Relaxed surfaces of NbMo2C2 (R-3m)

Miller indices refer to the conventional cell with roughly a = 3.1 Å, c = 21.8 Å. A slab's termination, or an adsorbate's site, needn't be the most stable one. Unless it was free, the lattice is the bulk crystal's, which may come from another functional.

A (01-15) slab (12 C, 12 Mo and 6 Nb atoms), relaxed in r2SCAN:
30
Lattice="3.0647 0 0 1.5323 8.5993 0 0 0 26.6172" pbc="T T F"
C 3.065 4.884 7.483
C 3.065 1.623 7.57
Nb 1.533 3.26 7.712
Mo 1.533 6.25 7.727
Mo 1.532 0.237 7.902
Mo 3.066 4.867 9.731
C 1.532 3.415 9.805
C 1.532 0.207 9.909
Nb 3.064 1.811 9.921
Mo 1.532 7.338 10.072
Mo 1.532 3.474 11.928
Nb 1.532 0.406 12.139
C 3.064 2.047 12.109
C 1.532 7.395 12.248
Mo 3.065 5.98 12.385
Mo 3.064 2.069 14.232
C 1.532 0.654 14.369
C 3.065 6.002 14.508
Nb 1.532 7.643 14.478
Mo 1.533 4.575 14.69
Mo 1.532 0.712 16.545
Nb 3.065 6.238 16.697
C 1.532 7.843 16.708
C 1.532 4.635 16.812
Mo 3.064 3.183 16.887
Mo 1.533 7.813 18.715
Mo 1.531 1.8 18.89
Nb 1.531 4.789 18.905
C 3.064 6.426 19.047
C 3.064 3.166 19.134

A (01-18) slab (12 C, 12 Mo and 6 Nb atoms), relaxed in r2SCAN:
30
Lattice="3.0647 0 0 0 10.2212 0 0 0 25.2708" pbc="T T F"
C 1.532 5.056 7.435
Mo 0 3.709 7.522
Nb 0 6.631 7.973
C 1.532 8.241 8.115
Mo 0 9.544 8.613
Mo 1.532 1.648 9.337
C 0 3.15 9.435
Nb 1.532 4.749 9.782
C 0 6.31 10.05
Mo 1.532 7.718 10.308
Mo 0 10.064 11.145
C 1.532 1.296 11.368
Nb 0 2.881 11.653
C 1.532 4.466 11.966
Mo 0 5.877 12.155
Mo 1.532 8.246 13.115
C 0 9.657 13.305
Nb 1.532 1.021 13.618
C 0 2.606 13.903
Mo 1.532 4.06 14.125
Mo 0 6.405 14.963
C 1.532 7.813 15.221
Nb 0 9.374 15.488
C 1.532 0.753 15.836
Mo 0 2.255 15.934
Mo 1.532 4.58 16.658
C 0 5.882 17.156
Nb 1.532 7.493 17.298
Mo 1.532 0.193 17.749
C 0 9.067 17.836
